Relaxed structures from a DFT study of BH2OC(CH3)(CHC(CH3)(O)) adsorbed on Mo(111)

They can include metastable forms and reference structures, such as a clean host or a free molecule. Learned potentials proposed many of the starting structures, and made any amorphous part.

A slab (BC5H9Mo84O2), relaxed in rev-vdW-DF2 with the first 42 atoms held:
101
Lattice="11.7814 0 0 -5.8907 10.203 0 0 0 27.5" pbc="T T F"
Mo 9.257 0.486 6
Mo 1.683 1.943 6
Mo 5.891 3.401 6
Mo -1.683 4.859 6
Mo 2.525 6.316 6
Mo 6.732 7.774 6
Mo -0.841 9.231 6
Mo 6.732 0.972 6.909
Mo -0.841 2.429 6.909
Mo 3.366 3.887 6.909
Mo 7.574 5.344 6.909
Mo 0 6.802 6.909
Mo 4.208 8.26 6.909
Mo -3.366 9.717 6.909
Mo 0 0 7.818
Mo 4.208 1.458 7.818
Mo 8.415 2.915 7.818
Mo 0.842 4.373 7.818
Mo 5.049 5.83 7.818
Mo -2.525 7.288 7.818
Mo 1.683 8.745 7.818
Mo 9.257 0.486 8.727
Mo 1.683 1.943 8.727
Mo 5.891 3.401 8.727
Mo -1.683 4.859 8.727
Mo 2.525 6.316 8.727
Mo 6.732 7.774 8.727
Mo -0.841 9.231 8.727
Mo 6.732 0.972 9.636
Mo -0.841 2.429 9.636
Mo 3.366 3.887 9.636
Mo 7.574 5.344 9.636
Mo 0 6.802 9.636
Mo 4.208 8.26 9.636
Mo -3.366 9.717 9.636
Mo 0 0 10.545
Mo 4.208 1.458 10.545
Mo 8.415 2.915 10.545
Mo 0.842 4.373 10.545
Mo 5.049 5.83 10.545
Mo -2.525 7.288 10.545
Mo 1.683 8.745 10.545
Mo 9.257 0.48 11.47
Mo 1.682 1.952 11.468
Mo 5.889 3.4 11.464
Mo -1.682 4.856 11.47
Mo 2.526 6.317 11.466
Mo 6.728 7.771 11.458
Mo -0.839 9.233 11.466
Mo 6.736 0.962 12.394
Mo -0.834 2.416 12.394
Mo 3.369 3.893 12.401
Mo 7.574 5.339 12.387
Mo 0.004 6.807 12.369
Mo 4.207 8.252 12.389
Mo -3.374 9.718 12.389
Mo 4.2 1.467 13.296
Mo 8.418 2.907 13.3
Mo 0.834 4.383 13.304
Mo 5.043 5.839 13.305
Mo -2.531 7.286 13.286
Mo 1.686 8.731 13.301
Mo 5.875 10.19 13.274
Mo 6.717 7.786 14.211
Mo -0.845 9.25 14.236
Mo 9.268 0.46 14.251
Mo 1.653 1.944 14.263
Mo 5.894 3.405 14.251
Mo -1.672 4.827 14.251
Mo 2.512 6.322 14.252
Mo 6.746 0.964 15.018
Mo -0.842 2.385 15.038
Mo 3.4 3.863 15.048
Mo 7.569 5.341 15.008
Mo -0.098 6.838 15.029
Mo -3.388 9.716 15.007
Mo 4.229 8.262 15.13
Mo 4.203 1.447 15.743
Mo 8.397 2.913 15.744
Mo -2.559 7.294 15.746
Mo 0.871 4.338 15.805
Mo 5.101 5.811 15.785
Mo 1.741 8.758 15.826
Mo 0.054 0.008 15.868
B 1.706 6.338 16.569
H 0.332 6.149 16.785
H 2.07 5.157 17.058
C 3.194 8.243 17.43
O 2.012 7.383 17.544
C 4.453 7.435 17.565
O 5.901 9.308 17.691
C 5.676 8.043 17.927
H 4.278 6.442 18.025
H -4.05 7.478 18.143
H 2.016 9.843 18.311
H 3.775 10.1 18.384
C 2.99 9.341 18.46
C 6.763 7.31 18.649
H 6.576 6.231 18.72
H 2.989 8.911 19.479
H 6.858 7.734 19.664

A slab (BC5H9Mo84O2), relaxed in rev-vdW-DF2 with the first 42 atoms held:
101
Lattice="11.7814 0 0 -5.8907 10.203 0 0 0 27.5" pbc="T T F"
Mo 9.257 0.486 6
Mo 1.683 1.943 6
Mo 5.891 3.401 6
Mo -1.683 4.859 6
Mo 2.525 6.316 6
Mo 6.732 7.774 6
Mo -0.841 9.231 6
Mo 6.732 0.972 6.909
Mo -0.841 2.429 6.909
Mo 3.366 3.887 6.909
Mo 7.574 5.344 6.909
Mo 0 6.802 6.909
Mo 4.208 8.26 6.909
Mo -3.366 9.717 6.909
Mo 0 0 7.818
Mo 4.208 1.458 7.818
Mo 8.415 2.915 7.818
Mo 0.842 4.373 7.818
Mo 5.049 5.83 7.818
Mo -2.525 7.288 7.818
Mo 1.683 8.745 7.818
Mo 9.257 0.486 8.727
Mo 1.683 1.943 8.727
Mo 5.891 3.401 8.727
Mo -1.683 4.859 8.727
Mo 2.525 6.316 8.727
Mo 6.732 7.774 8.727
Mo -0.841 9.231 8.727
Mo 6.732 0.972 9.636
Mo -0.841 2.429 9.636
Mo 3.366 3.887 9.636
Mo 7.574 5.344 9.636
Mo 0 6.802 9.636
Mo 4.208 8.26 9.636
Mo -3.366 9.717 9.636
Mo 0 0 10.545
Mo 4.208 1.458 10.545
Mo 8.415 2.915 10.545
Mo 0.842 4.373 10.545
Mo 5.049 5.83 10.545
Mo -2.525 7.288 10.545
Mo 1.683 8.745 10.545
Mo 9.257 0.49 11.469
Mo 1.687 1.945 11.47
Mo 5.89 3.392 11.456
Mo -1.684 4.851 11.469
Mo 2.528 6.308 11.464
Mo 6.731 7.778 11.465
Mo -0.844 9.233 11.463
Mo 6.726 0.962 12.391
Mo -0.851 2.423 12.404
Mo 3.37 3.877 12.405
Mo 7.569 5.334 12.394
Mo 0.005 6.798 12.39
Mo 4.201 8.266 12.382
Mo -3.362 9.714 12.398
Mo 0.005 0.004 13.304
Mo 4.232 1.45 13.306
Mo 8.386 2.889 13.304
Mo 0.839 4.363 13.3
Mo 5.046 5.833 13.264
Mo -2.529 7.279 13.289
Mo 1.68 8.752 13.255
Mo 5.877 3.405 14.224
Mo -1.696 4.834 14.242
Mo -0.841 9.226 14.228
Mo 9.237 0.477 14.255
Mo 1.701 1.934 14.261
Mo 2.54 6.332 14.25
Mo 6.715 7.773 14.259
Mo -0.878 2.415 15.025
Mo 7.603 5.366 15.013
Mo 0.018 6.797 15.004
Mo 4.188 8.299 15.009
Mo -3.359 9.708 15.027
Mo 6.736 0.882 15.15
Mo 3.313 3.903 15.062
Mo 0.018 0.012 15.749
Mo 0.795 4.371 15.747
Mo -2.53 7.267 15.737
Mo 4.204 1.517 15.813
Mo 8.298 2.902 15.825
Mo 5.056 5.855 15.75
Mo 1.733 8.64 15.859
B 5.562 3.636 16.594
H 4.388 3.035 16.993
H 5.289 4.744 17.246
C 7.124 1.804 17.399
O 6.71 3.19 17.437
C 5.95 0.897 17.545
O 1.262 9.055 17.776
C 0.151 9.739 17.905
H 5.072 1.39 18.004
H -1.166 8.057 17.978
H 9.117 2.322 18.148
H 8.634 0.627 18.402
C 8.261 1.657 18.395
C -0.999 9.008 18.523
H -1.925 9.596 18.526
H 7.918 1.945 19.406
H -0.727 8.732 19.555

A slab (BC5H9Mo84O2), relaxed in rev-vdW-DF2 with the first 42 atoms held:
101
Lattice="11.7814 0 0 -5.8907 10.203 0 0 0 27.5" pbc="T T F"
Mo 9.257 0.486 6
Mo 1.683 1.943 6
Mo 5.891 3.401 6
Mo -1.683 4.859 6
Mo 2.525 6.316 6
Mo 6.732 7.774 6
Mo -0.841 9.231 6
Mo 6.732 0.972 6.909
Mo -0.841 2.429 6.909
Mo 3.366 3.887 6.909
Mo 7.574 5.344 6.909
Mo 0 6.802 6.909
Mo 4.208 8.26 6.909
Mo -3.366 9.717 6.909
Mo 0 0 7.818
Mo 4.208 1.458 7.818
Mo 8.415 2.915 7.818
Mo 0.842 4.373 7.818
Mo 5.049 5.83 7.818
Mo -2.525 7.288 7.818
Mo 1.683 8.745 7.818
Mo 9.257 0.486 8.727
Mo 1.683 1.943 8.727
Mo 5.891 3.401 8.727
Mo -1.683 4.859 8.727
Mo 2.525 6.316 8.727
Mo 6.732 7.774 8.727
Mo -0.841 9.231 8.727
Mo 6.732 0.972 9.636
Mo -0.841 2.429 9.636
Mo 3.366 3.887 9.636
Mo 7.574 5.344 9.636
Mo 0 6.802 9.636
Mo 4.208 8.26 9.636
Mo -3.366 9.717 9.636
Mo 0 0 10.545
Mo 4.208 1.458 10.545
Mo 8.415 2.915 10.545
Mo 0.842 4.373 10.545
Mo 5.049 5.83 10.545
Mo -2.525 7.288 10.545
Mo 1.683 8.745 10.545
Mo 9.259 0.478 11.471
Mo 1.686 1.932 11.467
Mo 5.889 3.406 11.466
Mo -1.688 4.858 11.46
Mo 2.524 6.321 11.467
Mo 6.735 7.776 11.472
Mo -0.843 9.226 11.452
Mo 6.726 0.963 12.395
Mo -0.836 2.419 12.393
Mo 3.355 3.891 12.386
Mo 7.577 5.344 12.398
Mo -0.012 6.791 12.37
Mo 4.199 8.255 12.408
Mo -3.367 9.709 12.404
Mo 0.835 4.37 13.247
Mo 4.196 1.462 13.266
Mo 8.408 2.906 13.288
Mo 5.052 5.837 13.304
Mo -2.507 7.281 13.301
Mo 1.658 8.727 13.301
Mo -5.883 10.189 13.315
Mo 9.245 0.456 14.249
Mo -1.683 4.846 14.228
Mo 2.507 6.307 14.249
Mo -0.861 9.246 14.202
Mo 1.705 1.955 14.272
Mo 5.863 3.404 14.259
Mo 6.752 7.765 14.272
Mo 6.757 0.988 15.011
Mo -0.828 2.424 15.005
Mo 3.332 3.942 15.017
Mo 7.59 5.342 15.028
Mo 4.166 8.243 15.034
Mo 0.027 6.733 15.069
Mo -3.4 9.698 15.111
Mo 8.403 2.892 15.732
Mo 5.061 5.84 15.748
Mo 4.22 1.527 15.754
Mo -2.507 7.272 15.818
Mo 1.518 8.713 15.83
Mo 5.841 10.196 15.759
Mo 0.813 4.316 15.854
B -1.169 9.563 16.554
H -2.448 8.966 16.848
H 4.464 0.45 17.253
C 0.229 7.619 17.38
O -0.09 9.044 17.416
O 0.047 4.725 17.669
C -1.004 6.843 17.736
C -0.972 5.471 18.012
H 2.316 8.008 18.003
H 9.402 3.875 18.192
C 1.407 7.449 18.332
H 1.696 6.394 18.398
H -1.711 7.407 18.366
C -2.061 4.771 18.761
H -2.932 5.414 18.935
H 1.145 7.841 19.332
H -1.668 4.405 19.724

A slab (BC5H9Mo84O2), relaxed in rev-vdW-DF2 with the first 42 atoms held:
101
Lattice="11.7814 0 0 -5.8907 10.203 0 0 0 27.5" pbc="T T F"
Mo 9.257 0.486 6
Mo 1.683 1.943 6
Mo 5.891 3.401 6
Mo -1.683 4.859 6
Mo 2.525 6.316 6
Mo 6.732 7.774 6
Mo -0.841 9.231 6
Mo 6.732 0.972 6.909
Mo -0.841 2.429 6.909
Mo 3.366 3.887 6.909
Mo 7.574 5.344 6.909
Mo 0 6.802 6.909
Mo 4.208 8.26 6.909
Mo -3.366 9.717 6.909
Mo 0 0 7.818
Mo 4.208 1.458 7.818
Mo 8.415 2.915 7.818
Mo 0.842 4.373 7.818
Mo 5.049 5.83 7.818
Mo -2.525 7.288 7.818
Mo 1.683 8.745 7.818
Mo 9.257 0.486 8.727
Mo 1.683 1.943 8.727
Mo 5.891 3.401 8.727
Mo -1.683 4.859 8.727
Mo 2.525 6.316 8.727
Mo 6.732 7.774 8.727
Mo -0.841 9.231 8.727
Mo 6.732 0.972 9.636
Mo -0.841 2.429 9.636
Mo 3.366 3.887 9.636
Mo 7.574 5.344 9.636
Mo 0 6.802 9.636
Mo 4.208 8.26 9.636
Mo -3.366 9.717 9.636
Mo 0 0 10.545
Mo 4.208 1.458 10.545
Mo 8.415 2.915 10.545
Mo 0.842 4.373 10.545
Mo 5.049 5.83 10.545
Mo -2.525 7.288 10.545
Mo 1.683 8.745 10.545
Mo 9.261 0.491 11.461
Mo 1.691 1.946 11.478
Mo 5.889 3.398 11.473
Mo -1.685 4.856 11.467
Mo 2.526 6.306 11.463
Mo 6.736 7.775 11.466
Mo -0.853 9.238 11.466
Mo 6.727 0.972 12.355
Mo -0.844 2.425 12.402
Mo 3.36 3.88 12.356
Mo 7.57 5.333 12.395
Mo 0.003 6.797 12.389
Mo 4.203 8.263 12.375
Mo -3.354 9.722 12.402
Mo 1.663 8.754 13.22
Mo 4.243 1.468 13.328
Mo 8.389 2.89 13.303
Mo 0.835 4.371 13.306
Mo 5.033 5.823 13.279
Mo -2.527 7.276 13.3
Mo -5.887 10.199 13.298
Mo 9.246 0.483 14.229
Mo 5.881 3.422 14.224
Mo 2.528 6.345 14.243
Mo -0.839 9.223 14.232
Mo 1.7 1.924 14.26
Mo -1.71 4.817 14.255
Mo 6.722 7.759 14.255
Mo -0.838 2.409 15.03
Mo 7.577 5.339 15.042
Mo 0.009 6.803 15.017
Mo 4.17 8.302 14.992
Mo -3.341 9.717 15.028
Mo 6.779 0.882 15.122
Mo 3.293 3.9 15.069
Mo -2.539 7.267 15.74
Mo 5.899 10.17 15.741
Mo 4.269 1.466 15.83
Mo 0.773 4.385 15.768
Mo 5.128 5.978 15.799
Mo 8.336 2.936 15.861
Mo 1.706 8.686 15.892
B 4.897 3.904 16.731
H 3.552 3.696 16.913
C 7.426 1.425 17.43
O 5.46 2.782 17.421
H 5.163 4.995 17.404
C 6.763 0.135 17.528
H 8.513 1.327 17.641
C 6.895 2.759 17.612
O 1.698 9.261 17.751
H 4.634 0.654 17.97
H -0.82 9.124 18.028
C -0.455 10.14 18.227
H 7.015 4.624 18.711
C 7.319 3.573 18.813
H 8.417 3.553 18.915
H 5.587 0.055 19.315
H 6.888 3.164 19.747

A slab (BC5H9Mo84O2), relaxed in rev-vdW-DF2 with the first 42 atoms held:
101
Lattice="11.7814 0 0 -5.8907 10.203 0 0 0 27.5" pbc="T T F"
Mo 9.257 0.486 6
Mo 1.683 1.943 6
Mo 5.891 3.401 6
Mo -1.683 4.859 6
Mo 2.525 6.316 6
Mo 6.732 7.774 6
Mo -0.841 9.231 6
Mo 6.732 0.972 6.909
Mo -0.841 2.429 6.909
Mo 3.366 3.887 6.909
Mo 7.574 5.344 6.909
Mo 0 6.802 6.909
Mo 4.208 8.26 6.909
Mo -3.366 9.717 6.909
Mo 0 0 7.818
Mo 4.208 1.458 7.818
Mo 8.415 2.915 7.818
Mo 0.842 4.373 7.818
Mo 5.049 5.83 7.818
Mo -2.525 7.288 7.818
Mo 1.683 8.745 7.818
Mo 9.257 0.486 8.727
Mo 1.683 1.943 8.727
Mo 5.891 3.401 8.727
Mo -1.683 4.859 8.727
Mo 2.525 6.316 8.727
Mo 6.732 7.774 8.727
Mo -0.841 9.231 8.727
Mo 6.732 0.972 9.636
Mo -0.841 2.429 9.636
Mo 3.366 3.887 9.636
Mo 7.574 5.344 9.636
Mo 0 6.802 9.636
Mo 4.208 8.26 9.636
Mo -3.366 9.717 9.636
Mo 0 0 10.545
Mo 4.208 1.458 10.545
Mo 8.415 2.915 10.545
Mo 0.842 4.373 10.545
Mo 5.049 5.83 10.545
Mo -2.525 7.288 10.545
Mo 1.683 8.745 10.545
Mo 9.263 0.488 11.471
Mo 1.685 1.943 11.47
Mo 5.886 3.404 11.47
Mo -1.685 4.862 11.463
Mo 2.529 6.321 11.464
Mo 6.729 7.779 11.466
Mo -0.841 9.232 11.465
Mo 0.007 6.808 12.347
Mo 6.734 0.957 12.401
Mo -0.835 2.426 12.391
Mo 3.365 3.889 12.398
Mo 7.567 5.343 12.393
Mo 4.203 8.27 12.37
Mo -3.368 9.71 12.396
Mo 4.199 1.454 13.304
Mo 8.406 2.913 13.297
Mo 0.838 4.384 13.287
Mo 5.037 5.851 13.313
Mo -2.51 7.279 13.296
Mo 1.692 8.74 13.29
Mo 5.875 10.193 13.318
Mo 9.238 0.46 14.243
Mo 5.877 3.403 14.245
Mo -1.7 4.848 14.178
Mo 2.52 6.332 14.209
Mo 6.744 7.771 14.224
Mo -0.851 9.226 14.237
Mo 1.672 1.944 14.256
Mo 6.727 0.949 15.021
Mo -0.844 2.449 15.02
Mo 3.35 3.908 15.034
Mo 7.549 5.344 15.028
Mo 0.004 6.801 15.007
Mo -3.372 9.683 15.034
Mo 4.198 8.25 15.106
Mo 4.182 1.47 15.739
Mo 8.391 2.909 15.733
Mo 0.057 0.07 15.769
Mo 0.75 4.405 15.82
Mo 5.029 5.812 15.808
Mo -2.474 7.198 15.816
Mo 1.728 8.698 15.944
O 4.512 7.467 17.044
B -0.644 6.091 17.148
H -1.928 6.001 17.302
H -0.347 4.84 17.389
H 1.099 9.993 17.53
H 2.321 6.249 17.599
C 3.381 8.151 17.552
C 2.216 7.329 17.774
C 0.913 7.824 17.974
H 4.612 9.863 18.007
O -0.142 6.986 18.177
C 0.639 9.259 18.287
H -0.442 9.441 18.271
C 3.861 9.219 18.509
H 3.067 9.885 18.864
H 1.07 9.597 19.245
H 4.351 8.754 19.382
